Relaxed structures: Pnma Sb2Se3(101) on R-3m RbPrSe2(10-11)

2 cells of Sb2Se3(101) on 4 of RbPrSe2(10-11), with [010] along [01-1-1]; the film is strained by +4.7% and +0.6% in the plane and −1.8% along its normal. The learned potential PET-MAD placed the film on the substrate, for up to three pairs of terminations. DFT then relaxed up to 6 Å on each side of the interface, with the rest of the substrate held and the rest of the film rigid, and the same atoms of each slab alone.

The interface (20 Pr, 20 Rb, 48 Sb and 112 Se atoms), relaxed in r2SCAN+rVV10:
200
Lattice="-2.1889 8.0227 0 -15.3223 -8.0227 0 0 0 57.6" pbc="T T F"
Rb -10.979 -2.813 6.651
Rb -4.412 5.209 6.651
Se -13.094 -0.418 7.531
Se -4.338 -0.418 7.531
Se -8.795 -0.484 7.57
Se -2.228 7.539 7.57
Pr -15.338 1.021 8.658
Pr -6.583 1.021 8.658
Pr -10.928 1.11 8.705
Pr -2.172 1.11 8.705
Se -10.97 -4.981 9.505
Se -4.403 3.042 9.505
Se -15.296 -5.05 9.563
Se -8.729 2.973 9.563
Rb -13.172 -2.481 10.348
Rb -6.605 5.542 10.348
Rb -8.712 -2.498 10.363
Rb -2.145 5.525 10.363
Se -15.311 0.038 11.4
Se -10.954 0.036 11.408
Se -6.556 0.038 11.4
Se -2.198 0.036 11.408
Pr -15.322 -6.102 12.35
Pr -13.133 1.921 12.35
Pr -8.756 1.921 12.35
Pr -4.378 1.921 12.35
Se -13.133 -4.3 13.343
Se -8.756 -4.3 13.343
Se -6.567 3.723 13.343
Se -2.189 3.723 13.343
Rb -15.322 -1.792 14.222
Rb -10.944 -1.792 14.222
Rb -6.567 -1.792 14.222
Rb -4.378 6.231 14.222
Se -15.322 -7.306 15.102
Se -13.133 0.717 15.102
Se -8.756 0.717 15.102
Se -4.378 0.717 15.102
Pr -13.133 -5.504 16.094
Pr -10.944 2.518 16.094
Pr -6.567 2.518 16.094
Pr -2.189 2.518 16.094
Se -15.322 -3.703 17.087
Se -10.944 -3.703 17.087
Se -8.756 4.32 17.087
Se -4.378 4.32 17.087
Rb -13.133 -1.194 17.966
Rb -8.756 -1.194 17.966
Rb -4.378 -1.194 17.966
Rb -2.189 6.828 17.966
Se -13.133 -6.709 18.846
Se -10.944 1.314 18.846
Se -6.567 1.314 18.846
Se -2.189 1.314 18.846
Pr -15.34 -4.93 19.842
Pr -10.922 -4.936 19.814
Pr -4.389 3.13 19.819
Pr -8.763 3.116 19.859
Se -13.134 -3.076 20.814
Se -8.779 -3.112 20.828
Se -6.577 4.949 20.81
Se -2.165 4.966 20.781
Rb -2.182 -0.585 21.67
Rb -15.414 -0.507 21.754
Rb -6.572 -0.477 21.758
Rb -10.84 -0.63 21.945
Se -13.205 1.837 22.592
Se -8.742 1.964 22.588
Se -4.302 1.999 22.569
Se -15.405 -6.04 22.705
Pr -13.132 -4.231 23.424
Pr -8.841 -4.38 23.531
Pr -6.496 3.743 23.516
Pr -2.164 3.998 23.544
Se -6.667 -2.489 24.329
Se -4.401 5.466 24.453
Se -15.217 -2.322 24.566
Se -11.018 -2.871 24.736
Rb -2.875 0.56 25.143
Rb -12.62 -0.071 25.614
Se -8.997 -0.292 26.1
Se -6.318 2.705 26.443
Se -10.721 2.895 26.481
Sb -7.358 -2.266 26.79
Se -1.922 3.323 26.882
Se -4.771 -1.284 26.975
Sb -16.038 -2.339 27.229
Se -2.901 7.327 27.266
Sb -14.992 -6.328 27.559
Sb -8.612 1.785 27.585
Sb -5.726 4.7 28.127
Se -13.304 -3.64 28.523
Se -14.492 0.425 28.498
Sb -4.272 0.721 28.899
Sb -10.818 -5.111 29.189
Sb -11.77 -1.138 29.198
Se -6.664 0.22 29.648
Se -7.804 4.219 29.606
Se -9.589 -2.562 29.875
Se -10.724 1.36 29.917
Se -15.605 -6.32 30.073
Se -16.564 -2.45 30.144
Se -3.204 -1.022 30.626
Se -4.31 2.977 30.708
Sb -14.4 -3.992 30.866
Sb -15.371 -0.145 30.887
Se -12.891 -1.322 31.531
Se -11.685 -5.332 31.607
Sb -5.562 -1.683 31.604
Sb -6.657 2.328 31.604
Sb -10.018 -2.704 32.543
Sb -11.112 1.308 32.543
Se -8.877 -0.224 32.661
Se -9.971 3.787 32.661
Sb -2.877 1.195 33.005
Sb -3.972 5.206 33.005
Se -5.449 0.544 33.39
Se -6.544 4.555 33.39
Se -15.065 -6.07 33.639
Se -16.16 -2.059 33.639
Se -2.191 -0.781 34.728
Se -3.286 3.23 34.728
Se -12.896 -3.388 34.98
Se -13.99 0.624 34.98
Sb -15.469 -4.032 35.366
Sb -16.563 -0.021 35.366
Se -9.462 -2.62 35.719
Se -10.556 1.391 35.719
Sb -8.323 -0.142 35.827
Sb -9.417 3.869 35.827
Sb -11.689 -5.174 36.772
Se -5.465 -1.595 36.786
Sb -12.783 -1.163 36.772
Se -6.56 2.416 36.786
Sb -3.984 0.965 37.382
Sb -5.078 4.976 37.382
Se -14.024 -5.842 37.702
Se -15.118 -1.831 37.702
Se -1.699 -0.605 38.118
Se -2.794 3.407 38.118
Se -8.687 -0.296 38.453
Se -9.781 3.715 38.453
Se -11.688 -3.08 38.868
Se -12.782 0.932 38.868
Sb -6.4 -1.872 39.184
Sb -7.494 2.139 39.184
Sb -14.019 -3.749 39.803
Sb -15.113 0.262 39.803
Se -4.915 0.694 39.779
Se -6.01 4.705 39.779
Sb -2.058 -0.759 40.743
Sb -3.152 3.253 40.743
Se -0.917 1.72 40.861
Se -2.011 5.732 40.861
Sb -10.239 -4.883 41.205
Sb -11.334 -0.871 41.205
Se -12.811 -5.534 41.59
Se -13.906 -1.522 41.59
Se -8.199 -0.114 41.838
Se -9.294 3.898 41.838
Se -10.648 -2.848 42.928
Se -11.742 1.164 42.928
Se -4.935 -1.443 43.18
Se -6.03 2.569 43.18
Sb -7.509 -2.087 43.566
Sb -8.603 1.924 43.566
Se -1.501 -0.675 43.919
Se -2.596 3.336 43.919
Sb -15.685 -6.22 44.026
Sb -16.779 -2.209 44.026
Se -13.922 -3.661 44.986
Se -15.016 0.35 44.986
Sb -4.823 0.782 44.972
Sb -5.917 4.794 44.972
Sb -11.38 -5.063 45.583
Sb -12.475 -1.052 45.583
Se -7.176 0.128 45.85
Se -8.27 4.14 45.85
Se -10.146 -2.624 46.291
Se -11.24 1.387 46.291
Se -0.695 1.655 46.695
Se -1.789 5.666 46.695
Se -3.75 -1.111 46.968
Se -4.845 2.9 46.968
Sb -14.847 -3.91 47.381
Sb -15.942 0.102 47.381
Se -12.28 -5.352 47.974
Sb -6.03 -1.769 47.995
Se -13.374 -1.341 47.974
Sb -7.125 2.242 47.995
Sb -10.421 -2.712 48.881
Sb -11.515 1.3 48.881
Se -8.276 -4.278 49.258
Se -9.37 -0.267 49.258
Sb -3.333 1.166 49.293
Sb -4.427 5.178 49.293
Se -5.849 0.472 49.754
Se -6.943 4.483 49.754
Se -2.288 -0.707 50.886
Se -3.383 3.304 50.886

The strained slab of Pnma Sb2Se3(101) alone (48 Sb and 72 Se atoms), relaxed in r2SCAN+rVV10:
120
Lattice="-2.1889 8.0227 0 -15.3223 -8.0227 0 0 0 38.4" pbc="T T F"
Se -8.144 -0.175 6.569
Se -9.239 3.837 6.569
Se -4.601 -1.349 7.713
Se -5.696 2.663 7.713
Sb -7.109 -2.047 8.17
Sb -8.203 1.964 8.17
Se -2.123 3.367 8.239
Se -3.217 7.379 8.239
Sb -15.292 -6.218 8.592
Sb -16.386 -2.206 8.592
Se -13.448 -3.588 9.516
Se -14.542 0.423 9.516
Sb -4.421 0.909 9.474
Sb -5.515 4.921 9.474
Sb -10.889 -5.03 10.117
Sb -11.983 -1.019 10.117
Se -6.688 0.232 10.517
Se -7.783 4.244 10.517
Se -9.706 -2.561 10.8
Se -10.8 1.451 10.8
Se -15.587 -6.322 11.176
Se -16.681 -2.311 11.176
Se -3.257 -1.008 11.601
Se -4.351 3.003 11.601
Sb -14.354 -3.895 11.909
Sb -15.449 0.116 11.909
Se -11.826 -5.29 12.507
Sb -5.594 -1.659 12.518
Se -12.92 -1.279 12.507
Sb -6.689 2.352 12.518
Sb -10.05 -2.68 13.458
Sb -11.144 1.331 13.458
Se -8.909 -0.201 13.575
Se -10.003 3.811 13.575
Sb -2.909 1.219 13.919
Sb -4.004 5.23 13.919
Se -5.481 0.568 14.305
Se -6.576 4.579 14.305
Se -15.097 -6.046 14.553
Se -16.191 -2.035 14.553
Se -2.223 -0.758 15.643
Se -3.318 3.254 15.643
Se -12.927 -3.364 15.895
Se -14.022 0.647 15.895
Sb -15.501 -4.009 16.28
Sb -16.595 0.003 16.28
Se -9.494 -2.597 16.633
Se -10.588 1.415 16.633
Sb -8.355 -0.119 16.741
Sb -9.449 3.893 16.741
Sb -11.721 -5.151 17.686
Se -5.497 -1.571 17.7
Sb -12.815 -1.139 17.686
Se -6.592 2.44 17.7
Sb -4.016 0.988 18.296
Sb -5.11 5 18.296
Se -14.056 -5.819 18.616
Se -15.15 -1.807 18.616
Se -1.731 -0.581 19.032
Se -2.826 3.43 19.032
Se -8.719 -0.272 19.367
Se -9.813 3.739 19.367
Se -11.72 -3.056 19.783
Se -12.814 0.955 19.783
Sb -6.432 -1.848 20.099
Sb -7.526 2.163 20.099
Sb -14.051 -3.726 20.717
Sb -15.145 0.286 20.717
Se -4.947 0.717 20.694
Se -6.042 4.729 20.694
Sb -2.09 -0.735 21.657
Sb -3.184 3.277 21.657
Se -0.949 1.744 21.775
Se -2.043 5.756 21.775
Sb -10.271 -4.859 22.119
Sb -11.366 -0.848 22.119
Se -12.843 -5.51 22.504
Se -13.938 -1.499 22.504
Se -8.231 -0.09 22.752
Se -9.326 3.921 22.752
Se -10.68 -2.824 23.842
Se -11.774 1.187 23.842
Se -4.967 -1.419 24.094
Se -6.062 2.592 24.094
Sb -7.541 -2.064 24.48
Sb -8.635 1.948 24.48
Se -1.533 -0.652 24.833
Se -2.628 3.36 24.833
Sb -15.717 -6.196 24.94
Sb -16.811 -2.185 24.94
Se -13.954 -3.638 25.9
Se -15.048 0.374 25.9
Sb -4.855 0.806 25.886
Sb -5.949 4.817 25.886
Sb -11.412 -5.04 26.497
Sb -12.507 -1.028 26.497
Se -7.208 0.152 26.765
Se -8.302 4.163 26.765
Se -10.178 -2.601 27.205
Se -11.272 1.411 27.205
Se -0.727 1.679 27.609
Se -1.821 5.69 27.609
Se -3.782 -1.087 27.882
Se -4.877 2.924 27.882
Sb -14.879 -3.886 28.295
Sb -15.974 0.125 28.295
Se -12.312 -5.329 28.888
Sb -6.062 -1.746 28.909
Se -13.406 -1.317 28.888
Sb -7.157 2.266 28.909
Sb -10.453 -2.688 29.795
Sb -11.547 1.323 29.795
Se -8.308 -4.255 30.172
Se -9.402 -0.243 30.172
Sb -3.365 1.19 30.207
Sb -4.459 5.201 30.207
Se -5.881 0.496 30.668
Se -6.975 4.507 30.668
Se -2.321 -0.684 31.8
Se -3.415 3.328 31.8
